Relaxed structures: Fm-3m CoSi2(110) on P4/mmm FePt(100)

1 cell of CoSi2(110) on 2 of FePt(100), with [1-10] along [001]; the film is strained by +2.8% and −1.2% in the plane and −0.9% along its normal. The learned potential PET-MAD placed the film on the substrate, for up to three pairs of terminations. DFT then relaxed up to 6 Å on each side of the interface, with the rest of the substrate held and the rest of the film rigid, and the same atoms of each slab alone.

The interface (7 Co, 10 Fe, 10 Pt and 14 Si atoms), relaxed in r2SCAN+rVV10:
41
Lattice="0 3.7091 0 -5.4544 0 0 0 0 38.4" pbc="T T F"
Pt -4.091 1.855 6.574
Pt -1.364 1.855 6.574
Fe -2.727 0 7.938
Fe 0 0 7.938
Pt -4.091 1.855 9.301
Pt -1.364 1.855 9.301
Fe -2.727 0 10.665
Fe 0 0 10.665
Pt -4.091 1.855 12.029
Pt -1.364 1.855 12.029
Fe -2.727 0 13.392
Fe 0 0 13.392
Pt -4.09 1.856 14.753
Pt -1.362 1.856 14.753
Fe -5.453 0.002 16.082
Fe -2.725 0.002 16.066
Pt -4.073 1.859 17.51
Pt -1.376 1.859 17.509
Fe -5.451 0.004 18.643
Fe -2.723 0.005 18.81
Co -2.724 1.864 20.473
Si -4.14 0.011 20.735
Si -1.307 0.011 20.735
Co -5.45 0.012 22.532
Si -4.059 1.867 22.495
Si -1.387 1.867 22.495
Co -2.723 1.868 24.344
Si -4.074 0.013 24.386
Si -1.373 0.013 24.387
Co -5.45 0.014 26.226
Si -4.084 1.869 26.226
Si -1.362 1.868 26.226
Si -4.092 0.012 28.065
Si -1.352 0.012 28.065
Co -2.724 1.865 28.087
Co -5.452 0.01 29.945
Si -4.077 1.867 29.933
Si -1.371 1.867 29.936
Si -4.011 0.013 31.695
Si -1.446 0.015 31.692
Co -2.729 1.868 31.759

The strained slab of Fm-3m CoSi2(110) alone (7 Co and 14 Si atoms), relaxed in r2SCAN+rVV10:
21
Lattice="0 3.7091 0 -5.4544 0 0 0 0 25.6" pbc="T T F"
Co -2.729 1.873 7.198
Si -4.061 0.018 7.328
Si -1.397 0.018 7.328
Co -0.001 0.018 9.079
Si -4.08 1.873 9.088
Si -1.377 1.873 9.087
Co -2.728 1.873 10.938
Si -4.08 0.019 10.956
Si -1.376 0.018 10.956
Co -0.001 0.019 12.802
Si -4.089 1.873 12.802
Si -1.367 1.872 12.801
Si -4.097 0.017 14.641
Si -1.357 0.017 14.641
Co -2.729 1.869 14.663
Co -0.003 0.015 16.521
Si -4.082 1.871 16.509
Si -1.376 1.871 16.512
Si -4.015 0.018 18.271
Si -1.451 0.02 18.268
Co -2.733 1.872 18.335

The interface (7 Co, 10 Fe, 10 Pt and 14 Si atoms), relaxed in r2SCAN+rVV10:
41
Lattice="0 3.7091 0 -5.4544 0 0 0 0 38.4" pbc="T T F"
Fe -2.727 0 6.56
Fe 0 0 6.56
Pt -4.091 1.855 7.923
Pt -1.364 1.855 7.923
Fe -2.727 0 9.287
Fe 0 0 9.287
Pt -4.091 1.855 10.651
Pt -1.364 1.855 10.651
Fe -2.727 0 12.014
Fe 0 0 12.014
Pt -4.091 1.855 13.378
Pt -1.364 1.855 13.378
Fe -5.454 0 14.724
Fe -2.727 0 14.724
Pt -4.09 1.855 16.094
Pt -1.362 1.855 16.096
Fe -5.447 0 17.442
Fe -2.731 0 17.442
Pt -4.089 1.854 18.813
Pt -1.361 1.854 18.852
Co -4.078 3.708 20.71
Si -0.02 1.854 20.848
Si -2.69 1.854 20.851
Si -5.409 3.708 22.608
Si -2.749 3.708 22.609
Co -1.351 1.854 22.652
Si -5.425 1.854 24.49
Si -2.732 1.854 24.49
Co -4.079 3.708 24.473
Co -1.351 1.854 26.337
Si -5.439 3.708 26.337
Si -2.718 3.708 26.337
Si -5.448 1.852 28.176
Si -2.708 1.852 28.176
Co -4.08 3.705 28.198
Si -5.433 3.707 30.044
Si -2.727 3.706 30.047
Co -1.353 1.85 30.056
Si -5.366 1.854 31.806
Si -2.802 1.855 31.803
Co -4.084 3.708 31.87
